Relaxed structures from a DFT study of Te on Ag's site at the top of the slip by 1/6[11-2] on (111) in Ag (Fm-3m)

They can include metastable forms and reference structures, such as a clean host or a free molecule. Learned potentials proposed many of the starting structures, and made any amorphous part.

A guest at one site (Ag107Te), relaxed in r2SCAN with the slip held:
108
Lattice="8.7081 -5.0276 0 0 10.0552 0 0.7547 0.4357 21.4072" pbc="T T T"
Ag 5.808 -1.676 1.134
Ag 8.708 -1.676 1.131
Ag 1.453 0.839 1.125
Ag 4.355 0.837 1.127
Ag 7.256 0.837 1.136
Ag 2.902 3.353 1.127
Ag 5.804 3.351 1.134
Ag 8.708 3.351 1.129
Ag 1.452 5.868 1.134
Ag 4.353 5.866 1.136
Ag 7.256 5.866 1.129
Ag 2.903 8.379 1.131
Ag 8.707 -3.351 3.486
Ag 4.364 -0.845 3.487
Ag 7.26 -0.837 3.5
Ag 2.906 1.678 3.482
Ag 5.805 1.671 3.495
Ag 8.707 1.675 3.499
Ag 1.45 4.202 3.487
Ag 4.35 4.192 3.495
Ag 7.247 4.184 3.485
Ag 2.905 6.706 3.5
Ag 5.804 6.703 3.499
Ag 1.451 9.216 3.486
Ag 2.937 -0.016 5.811
Ag 1.455 2.552 5.811
Ag 8.675 5.008 5.814
Ag 7.253 -2.511 5.867
Ag 5.812 -0.005 5.866
Ag 8.708 0.002 5.872
Ag 4.361 2.518 5.856
Ag 7.251 2.506 5.86
Ag 2.902 5.036 5.866
Ag 5.795 5.026 5.86
Ag 1.452 7.536 5.867
Ag 4.356 7.541 5.872
Ag 4.436 0.847 8.25
Ag 5.799 3.348 8.246
Ag 2.952 3.418 8.25
Ag 5.814 -1.675 8.255
Ag 8.689 -1.623 8.266
Te 1.439 0.831 8.289
Ag 7.267 0.826 8.253
Ag 8.648 3.285 8.252
Ag 7.169 5.846 8.252
Ag 1.457 5.873 8.255
Ag 4.348 5.881 8.253
Ag 2.939 8.336 8.266
Ag 6.554 -2.915 10.709
Ag 5.112 -0.401 10.71
Ag 8.009 -0.401 10.721
Ag 3.692 2.132 10.734
Ag 6.563 2.107 10.691
Ag 2.209 4.628 10.71
Ag 5.107 4.63 10.691
Ag 7.98 4.607 10.74
Ag 0.753 7.133 10.709
Ag 3.657 7.136 10.721
Ag 2.223 -0.431 10.799
Ag 0.738 2.141 10.799
Ag 5.105 -2.071 13.084
Ag 7.996 -2.074 13.098
Ag 0.745 0.43 13.105
Ag 3.662 0.442 13.097
Ag 6.562 0.443 13.08
Ag 8.013 2.941 13.081
Ag 2.214 2.95 13.097
Ag 5.121 2.957 13.088
Ag 0.759 5.456 13.084
Ag 3.665 5.462 13.08
Ag 6.554 5.469 13.081
Ag 2.202 7.962 13.098
Ag 6.558 -1.236 15.448
Ag 5.11 1.275 15.45
Ag 8.014 1.272 15.444
Ag 3.659 3.788 15.45
Ag 6.563 3.789 15.446
Ag 2.209 6.297 15.448
Ag 5.109 6.304 15.444
Ag 8.008 -3.754 15.454
Ag 3.656 -1.24 15.451
Ag 2.204 1.273 15.456
Ag 0.754 3.786 15.451
Ag 0.753 8.812 15.454
Ag 6.557 -2.917 17.814
Ag 2.205 -0.405 17.817
Ag 5.111 -0.403 17.812
Ag 8.012 -0.398 17.81
Ag 0.752 2.113 17.817
Ag 3.658 2.112 17.813
Ag 6.563 2.11 17.809
Ag 2.207 4.628 17.812
Ag 5.109 4.629 17.809
Ag 8.009 4.624 17.818
Ag 0.753 7.137 17.814
Ag 3.661 7.138 17.81
Ag 5.107 -2.081 20.178
Ag 8.01 -2.075 20.175
Ag 0.754 0.435 20.176
Ag 3.66 0.435 20.171
Ag 6.564 0.436 20.175
Ag 8.01 2.946 20.177
Ag 2.207 2.953 20.171
Ag 5.11 2.95 20.172
Ag 0.752 5.464 20.178
Ag 3.66 5.466 20.175
Ag 6.556 5.464 20.177
Ag 2.208 7.974 20.175

A guest at one site (Ag107Te), relaxed in r2SCAN with the slip held:
108
Lattice="8.7081 -5.0276 0 0 10.0552 0 0.7547 0.4357 21.4072" pbc="T T T"
Ag 5.808 -1.676 1.128
Ag 8.707 -1.679 1.126
Ag 1.441 0.832 1.112
Ag 4.355 0.836 1.111
Ag 7.268 0.831 1.115
Ag 8.709 3.348 1.128
Ag 2.901 3.353 1.111
Ag 5.809 3.354 1.111
Ag 1.453 5.868 1.128
Ag 4.353 5.879 1.115
Ag 7.254 5.868 1.128
Ag 2.9 8.38 1.126
Ag 2.866 1.654 3.434
Ag 5.842 1.655 3.434
Ag 4.354 4.232 3.434
Ag 8.703 -3.353 3.496
Ag 4.355 -0.848 3.49
Ag 7.261 -0.844 3.498
Ag 8.714 1.674 3.499
Ag 1.443 4.195 3.49
Ag 7.264 4.194 3.49
Ag 2.9 6.71 3.498
Ag 5.807 6.71 3.499
Ag 1.448 9.213 3.496
Ag 7.256 -2.513 5.883
Ag 2.868 -0.062 5.883
Ag 5.841 -0.06 5.886
Ag 8.708 0 5.886
Ag 1.38 2.515 5.883
Te 4.356 2.515 5.891
Ag 7.327 2.512 5.886
Ag 8.707 5.027 5.879
Ag 2.869 5.088 5.886
Ag 5.839 5.089 5.886
Ag 1.451 7.54 5.883
Ag 4.354 7.541 5.886
Ag 5.809 -1.678 8.273
Ag 8.699 -1.673 8.27
Ag 1.437 0.83 8.273
Ag 4.348 0.794 8.341
Ag 7.267 0.835 8.284
Ag 2.861 3.369 8.341
Ag 5.848 3.376 8.344
Ag 8.716 3.353 8.267
Ag 1.451 5.87 8.273
Ag 4.357 5.876 8.284
Ag 7.262 5.872 8.267
Ag 2.901 8.37 8.27
Ag 6.566 -2.918 10.709
Ag 2.208 -0.4 10.702
Ag 5.116 -0.416 10.732
Ag 8.015 -0.405 10.72
Ag 0.758 2.113 10.702
Ag 3.66 2.113 10.732
Ag 6.559 2.099 10.731
Ag 2.198 4.639 10.732
Ag 5.097 4.631 10.731
Ag 8.007 4.623 10.705
Ag 0.756 7.145 10.709
Ag 3.657 7.143 10.72
Ag 5.113 -2.081 13.08
Ag 8.014 -2.079 13.074
Ag 0.755 0.436 13.069
Ag 3.655 0.434 13.081
Ag 6.561 0.434 13.086
Ag 2.203 2.948 13.081
Ag 5.107 2.949 13.088
Ag 8.011 2.951 13.078
Ag 0.754 5.468 13.08
Ag 3.656 5.465 13.086
Ag 6.561 5.463 13.078
Ag 2.206 7.98 13.074
Ag 8.011 -3.752 15.437
Ag 3.656 -1.242 15.442
Ag 6.565 -1.243 15.441
Ag 2.203 1.272 15.443
Ag 5.108 1.27 15.446
Ag 8.014 1.274 15.442
Ag 0.752 3.787 15.442
Ag 3.654 3.788 15.446
Ag 6.56 3.788 15.443
Ag 2.206 6.307 15.441
Ag 5.11 6.304 15.442
Ag 0.756 8.814 15.437
Ag 6.563 -2.914 17.804
Ag 2.204 -0.406 17.805
Ag 5.11 -0.405 17.804
Ag 8.012 -0.405 17.807
Ag 0.751 2.112 17.805
Ag 3.656 2.111 17.804
Ag 6.563 2.111 17.801
Ag 2.204 4.628 17.804
Ag 5.109 4.629 17.801
Ag 8.012 4.626 17.802
Ag 0.758 7.14 17.804
Ag 3.655 7.141 17.807
Ag 5.109 -2.075 20.17
Ag 8.01 -2.079 20.171
Ag 0.752 0.434 20.17
Ag 3.657 0.435 20.164
Ag 6.56 0.435 20.166
Ag 2.205 2.95 20.164
Ag 8.013 2.949 20.165
Ag 5.11 2.95 20.16
Ag 0.757 5.462 20.17
Ag 3.657 5.464 20.166
Ag 6.56 5.465 20.165
Ag 2.205 7.976 20.171

A guest at one site (Ag107Te), relaxed in r2SCAN with the slip held:
108
Lattice="8.7081 -5.0276 0 0 10.0552 0 0.7547 0.4357 21.4072" pbc="T T T"
Ag 5.81 -1.682 1.128
Ag 8.7 -1.67 1.119
Ag 1.414 0.817 1.062
Ag 4.391 0.816 1.063
Ag 7.263 0.836 1.128
Ag 8.704 3.348 1.126
Ag 2.903 3.394 1.063
Ag 5.814 3.356 1.12
Ag 1.448 5.872 1.128
Ag 4.355 5.872 1.128
Ag 7.251 5.864 1.126
Ag 2.903 8.37 1.119
Ag 8.638 -3.351 3.513
Ag 4.39 -0.899 3.514
Ag 7.257 -0.838 3.514
Te 2.902 1.676 3.515
Ag 5.876 1.675 3.515
Ag 8.708 1.676 3.514
Ag 7.257 4.19 3.514
Ag 1.416 4.251 3.514
Ag 4.388 4.251 3.515
Ag 2.903 6.703 3.514
Ag 5.806 6.703 3.514
Ag 1.417 9.156 3.513
Ag 7.25 -2.512 5.9
Ag 5.814 -0.006 5.91
Ag 8.704 0.006 5.9
Ag 7.262 2.515 5.901
Ag 2.902 5.038 5.91
Ag 5.809 5.032 5.901
Ag 8.7 5.023 5.908
Ag 1.45 7.535 5.9
Ag 4.357 7.535 5.9
Ag 2.903 -0.043 5.966
Ag 1.414 2.535 5.966
Ag 4.392 2.536 5.967
Ag 5.803 -1.678 8.271
Ag 8.696 -1.669 8.285
Ag 1.447 0.835 8.288
Ag 4.356 0.836 8.289
Ag 7.259 0.841 8.274
Ag 8.711 3.348 8.269
Ag 2.902 3.355 8.289
Ag 5.819 3.359 8.288
Ag 1.449 5.865 8.271
Ag 4.358 5.865 8.274
Ag 7.255 5.869 8.269
Ag 2.902 8.366 8.285
Ag 6.562 -2.915 10.703
Ag 2.206 -0.403 10.711
Ag 5.11 -0.405 10.709
Ag 8.011 -0.399 10.709
Ag 0.754 2.112 10.711
Ag 3.655 2.11 10.714
Ag 6.559 2.11 10.71
Ag 2.204 4.627 10.709
Ag 5.107 4.625 10.71
Ag 8.012 4.626 10.699
Ag 0.756 7.14 10.703
Ag 3.66 7.137 10.709
Ag 5.113 -2.08 13.07
Ag 8.009 -2.079 13.072
Ag 0.753 0.435 13.074
Ag 3.657 0.432 13.075
Ag 6.563 0.435 13.071
Ag 5.108 2.949 13.073
Ag 8.013 2.948 13.067
Ag 2.203 2.951 13.075
Ag 0.755 5.468 13.07
Ag 3.658 5.466 13.071
Ag 6.56 5.466 13.067
Ag 2.204 7.976 13.072
Ag 8.008 -3.754 15.434
Ag 3.658 -1.243 15.432
Ag 6.56 -1.243 15.436
Ag 2.205 1.273 15.433
Ag 5.112 1.273 15.43
Ag 8.015 1.274 15.433
Ag 0.753 3.79 15.432
Ag 3.658 3.791 15.43
Ag 6.561 3.788 15.43
Ag 2.203 6.303 15.436
Ag 5.111 6.304 15.433
Ag 0.753 8.812 15.434
Ag 6.559 -2.917 17.801
Ag 2.206 -0.403 17.793
Ag 5.109 -0.403 17.795
Ag 8.014 -0.404 17.8
Ag 0.754 2.112 17.793
Ag 3.659 2.113 17.79
Ag 6.562 2.111 17.794
Ag 2.206 4.626 17.795
Ag 5.109 4.627 17.794
Ag 8.009 4.624 17.8
Ag 0.753 7.139 17.801
Ag 3.658 7.142 17.8
Ag 0.744 0.43 20.149
Ag 3.658 0.434 20.147
Ag 2.205 2.951 20.147
Ag 5.113 2.952 20.148
Ag 5.112 -2.078 20.165
Ag 8.01 -2.081 20.163
Ag 6.571 0.428 20.151
Ag 8.012 2.946 20.165
Ag 0.756 5.466 20.165
Ag 3.656 5.476 20.151
Ag 6.557 5.466 20.165
Ag 2.203 7.978 20.163

A guest at one site (Ag107Te), relaxed in r2SCAN with the slip held:
108
Lattice="8.7081 -5.0276 0 0 10.0552 0 0.7547 0.4357 21.4072" pbc="T T T"
Ag 5.805 -1.676 1.143
Ag 8.673 -1.615 1.143
Te 1.452 0.838 1.143
Ag 4.424 0.837 1.144
Ag 7.256 0.838 1.143
Ag 8.674 3.29 1.142
Ag 2.937 3.413 1.144
Ag 5.805 3.352 1.143
Ag 1.451 5.866 1.143
Ag 4.354 5.865 1.143
Ag 7.187 5.867 1.142
Ag 2.938 8.318 1.143
Ag 4.362 -0.843 3.539
Ag 7.252 -0.832 3.529
Ag 5.811 1.677 3.531
Ag 8.707 1.67 3.529
Ag 1.451 4.199 3.539
Ag 4.358 4.194 3.531
Ag 7.248 4.185 3.537
Ag 2.906 6.697 3.529
Ag 5.799 6.705 3.529
Ag 8.671 -3.33 3.594
Ag 2.94 1.697 3.595
Ag 1.451 9.175 3.594
Ag 7.246 -2.507 5.913
Ag 2.904 -0.002 5.918
Ag 5.807 0.003 5.901
Ag 8.705 0 5.899
Ag 1.451 2.516 5.918
Ag 4.365 2.52 5.915
Ag 7.259 2.511 5.9
Ag 2.906 5.027 5.901
Ag 5.805 5.031 5.9
Ag 8.704 5.025 5.917
Ag 1.452 7.529 5.913
Ag 4.352 7.539 5.899
Ag 5.803 -1.675 8.264
Ag 8.708 -1.674 8.271
Ag 1.45 0.837 8.277
Ag 4.355 0.838 8.27
Ag 7.258 0.838 8.265
Ag 2.903 3.353 8.27
Ag 5.808 3.353 8.266
Ag 8.707 3.351 8.27
Ag 1.451 5.863 8.264
Ag 4.355 5.867 8.265
Ag 7.255 5.865 8.27
Ag 2.904 8.378 8.271
Ag 6.557 -2.917 10.699
Ag 2.206 -0.406 10.705
Ag 5.112 -0.403 10.699
Ag 8.011 -0.398 10.699
Ag 0.752 2.114 10.705
Ag 3.658 2.112 10.7
Ag 6.562 2.11 10.697
Ag 2.207 4.628 10.699
Ag 5.108 4.628 10.697
Ag 8.01 4.625 10.703
Ag 0.752 7.137 10.699
Ag 3.661 7.137 10.699
Ag 5.109 -2.081 13.065
Ag 8.009 -2.076 13.062
Ag 0.754 0.435 13.063
Ag 3.661 0.435 13.059
Ag 6.563 0.436 13.063
Ag 5.109 2.95 13.06
Ag 8.01 2.946 13.064
Ag 2.207 2.953 13.059
Ag 0.752 5.465 13.065
Ag 3.659 5.466 13.063
Ag 6.556 5.464 13.064
Ag 2.207 7.974 13.062
Ag 8.01 -3.754 15.423
Ag 3.658 -1.241 15.424
Ag 6.563 -1.242 15.429
Ag 2.208 1.275 15.419
Ag 5.11 1.273 15.423
Ag 8.01 1.273 15.43
Ag 0.754 3.788 15.424
Ag 3.658 3.789 15.423
Ag 6.558 3.786 15.429
Ag 2.206 6.304 15.429
Ag 5.108 6.301 15.43
Ag 0.754 8.814 15.423
Ag 6.559 -2.919 17.792
Ag 2.207 -0.404 17.776
Ag 5.12 -0.409 17.781
Ag 8.013 -0.4 17.794
Ag 0.753 2.113 17.776
Ag 3.661 2.114 17.777
Ag 6.561 2.108 17.794
Ag 2.205 4.638 17.781
Ag 5.106 4.628 17.794
Ag 8.001 4.619 17.779
Ag 0.751 7.14 17.792
Ag 3.66 7.139 17.794
Ag 0.717 0.414 20.099
Ag 3.695 0.414 20.1
Ag 2.206 2.992 20.1
Ag 5.113 -2.084 20.164
Ag 8.003 -2.073 20.155
Ag 6.566 0.434 20.165
Ag 8.008 2.946 20.163
Ag 5.117 2.954 20.156
Ag 0.752 5.47 20.164
Ag 3.659 5.47 20.165
Ag 6.555 5.462 20.163
Ag 2.207 7.967 20.155

A guest at one site (Ag107Te), relaxed in r2SCAN with the slip held:
108
Lattice="8.7081 -5.0276 0 0 10.0552 0 0.7547 0.4357 21.4072" pbc="T T T"
Ag 5.801 -1.67 1.159
Ag 8.707 -1.666 1.168
Ag 4.359 0.839 1.16
Ag 7.255 0.832 1.158
Ag 1.489 0.859 1.224
Ag 5.797 3.347 1.166
Ag 8.708 3.309 1.223
Ag 2.907 3.356 1.16
Ag 1.454 5.859 1.159
Ag 4.348 5.867 1.158
Ag 7.22 5.887 1.223
Ag 2.911 8.374 1.168
Ag 8.707 -3.35 3.547
Ag 4.355 -0.835 3.531
Ag 7.254 -0.838 3.529
Ag 2.913 1.682 3.545
Ag 5.808 1.674 3.529
Ag 8.709 1.663 3.542
Ag 1.455 4.189 3.531
Ag 4.353 4.193 3.529
Ag 7.253 4.188 3.546
Ag 2.901 6.701 3.529
Ag 5.794 6.711 3.542
Ag 1.453 9.216 3.547
Ag 7.256 -2.513 5.899
Ag 2.904 0 5.9
Ag 5.807 0.001 5.893
Ag 8.708 -0.003 5.894
Ag 1.452 2.515 5.9
Ag 4.357 2.515 5.894
Ag 7.256 2.512 5.9
Ag 2.904 5.029 5.893
Ag 5.804 5.028 5.9
Ag 8.706 5.027 5.904
Ag 1.452 7.54 5.899
Ag 4.352 7.543 5.894
Ag 5.806 -1.673 8.258
Ag 8.707 -1.673 8.261
Ag 1.453 0.839 8.26
Ag 4.358 0.837 8.259
Ag 7.254 0.835 8.261
Ag 8.707 3.349 8.264
Ag 2.904 3.355 8.259
Ag 5.805 3.352 8.264
Ag 1.454 5.864 8.258
Ag 4.35 5.865 8.261
Ag 7.254 5.866 8.264
Ag 2.904 8.377 8.261
Ag 6.558 -2.914 10.691
Ag 2.209 -0.403 10.687
Ag 5.112 -0.401 10.691
Ag 8.009 -0.401 10.694
Ag 0.755 2.114 10.687
Ag 3.658 2.112 10.688
Ag 6.559 2.108 10.693
Ag 2.209 4.628 10.691
Ag 5.105 4.626 10.693
Ag 8.01 4.624 10.692
Ag 0.756 7.137 10.691
Ag 3.657 7.136 10.694
Ag 0.756 0.437 13.048
Ag 5.111 -2.079 13.058
Ag 8.011 -2.077 13.053
Ag 3.659 0.435 13.052
Ag 6.559 0.435 13.059
Ag 5.106 2.948 13.058
Ag 8.011 2.948 13.052
Ag 2.207 2.951 13.052
Ag 0.755 5.466 13.058
Ag 3.656 5.463 13.059
Ag 6.559 5.464 13.052
Ag 2.207 7.976 13.053
Ag 8.01 -3.752 15.405
Ag 3.668 -1.247 15.41
Ag 6.562 -1.238 15.423
Ag 2.21 1.276 15.406
Ag 5.109 1.27 15.423
Ag 8.008 1.274 15.421
Ag 0.754 3.801 15.41
Ag 3.655 3.79 15.423
Ag 6.549 3.781 15.407
Ag 2.209 6.302 15.423
Ag 5.108 6.298 15.421
Ag 0.755 8.813 15.405
Ag 2.243 -0.424 17.729
Ag 0.755 2.154 17.729
Ag 7.974 4.604 17.728
Ag 6.552 -2.911 17.784
Ag 5.115 -0.404 17.794
Ag 8.009 -0.396 17.793
Ag 3.666 2.116 17.786
Ag 6.556 2.108 17.792
Ag 2.208 4.632 17.794
Ag 5.103 4.624 17.792
Ag 0.755 7.129 17.784
Ag 3.662 7.133 17.793
Ag 5.109 -2.078 20.18
Ag 7.976 -2.017 20.18
Te 0.755 0.436 20.18
Ag 3.728 0.435 20.181
Ag 6.56 0.436 20.18
Ag 5.109 2.95 20.18
Ag 7.977 2.888 20.178
Ag 2.241 3.011 20.181
Ag 0.755 5.463 20.18
Ag 3.658 5.463 20.18
Ag 6.49 5.464 20.178
Ag 2.241 7.916 20.18
